Relaxed structures: Cmce Ga(100) on Fm-3m KCl(100)

3 cells of Ga(100) on 5 of KCl(100), with [001] along [011]; the film is strained by −1.6% and −2.8% in the plane and +2.9% along its normal. The learned potential PET-MAD placed the film on the substrate, for up to three pairs of terminations. DFT then relaxed up to 6 Å on each side of the interface, with the rest of the substrate held and the rest of the film rigid, and the same atoms of each slab alone.

The interface (Cl30Ga72K30), relaxed in r2SCAN+rVV10:
132
Lattice="4.4126 0 0 0 22.0629 0 0 0 44.8" pbc="T T F"
Cl 4.41 0.002 7.3
K 2.205 2.208 7.325
Cl 4.41 4.414 7.3
K 2.205 6.621 7.325
Cl 4.41 8.827 7.3
K 2.205 11.033 7.325
Cl 4.41 13.239 7.3
K 2.205 15.446 7.325
Cl 4.41 17.652 7.3
K 2.205 19.858 7.325
K 0.007 0.005 10.418
Cl 2.209 2.209 10.418
K 0.007 4.418 10.418
Cl 2.209 6.622 10.418
K 0.007 8.83 10.418
Cl 2.209 11.035 10.418
K 0.007 13.243 10.418
Cl 2.209 15.447 10.418
K 0.007 17.655 10.418
Cl 2.209 19.86 10.418
Cl 0 0 13.542
K 2.206 2.206 13.542
Cl 0 4.413 13.542
K 2.206 6.619 13.542
Cl 0 8.825 13.542
K 2.206 11.031 13.542
Cl 0 13.238 13.542
K 2.206 15.444 13.542
Cl 0 17.65 13.542
K 2.206 19.857 13.542
K 0 0 16.662
Cl 2.206 2.206 16.662
K 0 4.413 16.662
Cl 2.206 6.619 16.662
K 0 8.825 16.662
Cl 2.206 11.031 16.662
K 0 13.238 16.662
Cl 2.206 15.444 16.662
K 0 17.65 16.662
Cl 2.206 19.857 16.662
K 2.207 2.202 19.776
Cl 0.003 4.413 19.756
K 2.212 6.621 19.763
Cl 0.007 8.829 19.753
K 2.214 11.042 19.773
Cl 0.007 13.25 19.799
K 2.211 15.433 19.773
Cl 0.002 17.651 19.791
K 2.205 19.86 19.776
Cl 4.412 22.046 19.792
Cl 2.203 2.202 22.849
K 0.005 4.415 22.837
K 0.02 8.844 22.828
K 0.001 0.016 22.912
Cl 2.226 6.632 22.858
Cl 2.233 11.045 22.85
K 0.024 13.228 22.946
Cl 2.234 15.434 22.885
K 0.004 17.633 22.879
Cl 2.192 19.852 22.915
Ga 2.07 19.894 25.912
Ga 2.522 15.034 25.977
Ga 2.025 5.191 26.15
Ga 2.558 7.65 26.102
Ga 2.04 12.526 26.108
Ga 2.559 0.32 26.151
Ga 0.351 1.53 26.194
Ga 4.25 11.324 26.181
Ga 0.314 16.219 26.22
Ga 4.276 18.717 26.231
Ga 4.23 3.987 26.259
Ga 0.356 8.858 26.258
Ga 1.827 16.321 28.449
Ga 4.016 0.177 28.489
Ga 1.821 1.608 28.462
Ga 2.76 3.868 28.501
Ga 0.572 5.31 28.5
Ga 4.019 7.549 28.491
Ga 1.835 8.987 28.495
Ga 2.777 11.249 28.451
Ga 0.582 12.67 28.477
Ga 4.01 14.909 28.471
Ga 2.768 18.595 28.452
Ga 0.59 20.006 28.461
Ga 0.485 1.589 30.739
Ga 2.688 7.577 30.745
Ga 4.108 11.262 30.736
Ga 1.902 12.639 30.747
Ga 2.696 14.931 30.735
Ga 0.495 16.311 30.749
Ga 4.101 18.6 30.748
Ga 1.901 19.979 30.729
Ga 2.691 0.209 30.752
Ga 4.113 3.887 30.753
Ga 1.909 5.278 30.752
Ga 0.486 8.966 30.758
Ga 4.109 0.232 33.002
Ga 1.903 1.583 33.012
Ga 2.696 3.913 33.007
Ga 0.489 5.257 33.008
Ga 4.109 7.586 33.002
Ga 1.903 8.938 33.012
Ga 2.696 11.267 33.007
Ga 0.489 12.612 33.008
Ga 4.109 14.941 33.002
Ga 1.903 16.292 33.012
Ga 2.696 18.621 33.007
Ga 0.489 19.966 33.008
Ga 2.791 0.197 35.274
Ga 0.585 1.618 35.285
Ga 4.019 3.867 35.273
Ga 1.811 5.297 35.282
Ga 2.791 7.551 35.274
Ga 0.585 8.972 35.285
Ga 4.019 11.221 35.273
Ga 1.811 12.651 35.282
Ga 2.791 14.905 35.274
Ga 0.585 16.326 35.285
Ga 4.019 18.576 35.273
Ga 1.811 20.006 35.282
Ga 4.267 0.291 37.569
Ga 2.062 1.508 37.572
Ga 2.538 3.968 37.567
Ga 0.33 5.186 37.568
Ga 4.267 7.645 37.569
Ga 2.062 8.863 37.572
Ga 2.538 11.322 37.567
Ga 0.33 12.54 37.568
Ga 4.267 15 37.569
Ga 2.062 16.217 37.572
Ga 2.538 18.677 37.567
Ga 0.33 19.894 37.568

The strained slab of Cmce Ga(100) alone (Ga72), relaxed in r2SCAN+rVV10:
72
Lattice="4.4126 0 0 0 22.0629 0 0 0 25.6" pbc="T T F"
Ga 2.566 0.308 7.065
Ga 0.359 1.511 7.065
Ga 4.248 3.985 7.064
Ga 2.042 5.188 7.064
Ga 2.565 7.662 7.065
Ga 0.359 8.865 7.065
Ga 4.248 11.34 7.064
Ga 2.042 12.542 7.064
Ga 2.565 15.016 7.065
Ga 0.359 16.22 7.065
Ga 4.248 18.694 7.064
Ga 2.042 19.896 7.064
Ga 4.024 0.192 9.376
Ga 1.818 1.625 9.377
Ga 2.79 3.87 9.375
Ga 0.584 5.302 9.375
Ga 4.024 7.547 9.375
Ga 1.818 8.98 9.377
Ga 2.79 11.224 9.375
Ga 0.584 12.656 9.375
Ga 4.024 14.901 9.375
Ga 1.818 16.334 9.377
Ga 2.79 18.579 9.375
Ga 0.584 20.011 9.375
Ga 2.698 0.218 11.645
Ga 0.492 1.6 11.648
Ga 4.116 3.895 11.645
Ga 1.909 5.277 11.647
Ga 2.698 7.573 11.645
Ga 0.492 8.954 11.648
Ga 4.116 11.25 11.645
Ga 1.909 12.631 11.647
Ga 2.698 14.927 11.645
Ga 0.492 16.309 11.648
Ga 4.116 18.604 11.645
Ga 1.909 19.985 11.647
Ga 4.114 0.233 13.907
Ga 1.908 1.584 13.917
Ga 2.701 3.913 13.911
Ga 0.494 5.258 13.913
Ga 4.114 7.587 13.907
Ga 1.908 8.938 13.917
Ga 2.701 11.268 13.911
Ga 0.494 12.613 13.913
Ga 4.114 14.942 13.907
Ga 1.908 16.293 13.917
Ga 2.701 18.622 13.911
Ga 0.494 19.967 13.913
Ga 2.796 0.198 16.179
Ga 0.59 1.619 16.189
Ga 4.024 3.868 16.178
Ga 1.816 5.298 16.187
Ga 2.796 7.552 16.179
Ga 0.59 8.973 16.189
Ga 4.024 11.222 16.178
Ga 1.816 12.652 16.187
Ga 2.796 14.906 16.179
Ga 0.59 16.327 16.189
Ga 4.024 18.577 16.178
Ga 1.816 20.006 16.187
Ga 4.272 0.292 18.474
Ga 2.067 1.509 18.477
Ga 2.543 3.969 18.472
Ga 0.335 5.186 18.473
Ga 4.272 7.646 18.474
Ga 2.067 8.864 18.477
Ga 2.543 11.323 18.472
Ga 0.335 12.541 18.473
Ga 4.272 15.001 18.474
Ga 2.067 16.218 18.477
Ga 2.543 18.678 18.472
Ga 0.335 19.895 18.473
